Relaxed point defects in Ni5Pt4 (I4/mmm)

Each is one defect in a periodic cell, named by the atoms that it adds and removes. Nearby atoms may have rearranged, and its site needn't be the most stable one. Unless it was free, the lattice is the bulk crystal's, which may come from another functional.

One Ni vacancy (Ni39Pt32, net moment 47.5 μB), relaxed in r2SCAN:
71
Lattice="-7.8514 0 7.5094 0 7.8514 7.5094 -15.7027 15.7027 15.0189" pbc="T T T"
Ni -1.256 1.256 1.914
Ni -2.659 2.659 3.779
Ni -3.926 3.926 5.632
Pt -7.851 2.366 7.509
Ni -5.23 2.622 7.509
Ni -5.183 5.183 7.509
Ni -2.622 5.23 7.509
Pt -7.851 5.323 7.509
Ni -7.851 7.851 7.509
Pt -5.323 7.851 7.509
Pt -2.366 7.851 7.509
Pt -9.262 3.898 9.375
Pt -6.441 3.898 9.375
Pt -3.898 6.441 9.375
Ni -9.131 6.572 9.376
Ni -6.572 6.572 9.376
Ni -9.131 9.131 9.376
Ni -6.572 9.131 9.376
Pt -3.898 9.262 9.375
Ni -10.51 5.193 11.24
Pt -7.851 5.334 11.243
Pt -10.368 7.851 11.243
Ni -7.851 7.851 11.241
Pt -5.334 7.851 11.243
Pt -7.851 10.368 11.243
Ni -10.51 10.51 11.24
Ni -5.193 10.51 11.24
Ni -9.107 6.595 13.105
Ni -9.107 9.107 13.105
Ni -6.595 9.107 13.105
Ni -11.777 11.777 13.142
Pt -11.75 6.441 13.154
Pt -11.75 9.262 13.154
Pt -9.262 11.75 13.154
Pt -6.441 11.75 13.154
Pt -15.703 10.38 15.019
Ni -13.034 10.52 15.019
Ni -10.473 10.473 15.019
Ni -10.52 13.034 15.019
Ni -13.081 13.081 15.019
Pt -15.703 13.337 15.019
Pt -13.337 15.703 15.019
Pt -10.38 15.703 15.019
Pt -17.113 11.804 16.884
Pt -14.292 11.804 16.884
Ni -11.777 11.777 16.896
Pt -11.804 14.292 16.884
Ni -16.959 14.447 16.933
Ni -14.447 14.447 16.933
Ni -14.447 16.959 16.933
Pt -11.804 17.113 16.884
Ni -18.362 13.044 18.797
Ni -13.044 13.044 18.797
Pt -15.703 13.186 18.795
Pt -18.22 15.703 18.795
Ni -15.703 15.703 18.796
Pt -13.186 15.703 18.795
Pt -15.703 18.22 18.795
Ni -13.044 18.362 18.797
Pt -19.656 14.292 20.663
Ni -16.982 14.423 20.662
Ni -14.423 14.423 20.662
Ni -16.982 16.982 20.662
Ni -14.423 16.982 20.662
Pt -19.656 17.113 20.663
Pt -17.113 19.656 20.663
Pt -14.292 19.656 20.663
Ni -18.371 18.371 22.528
Ni -19.628 19.628 24.405
Ni -20.895 20.895 26.259
Ni -22.298 22.298 28.124
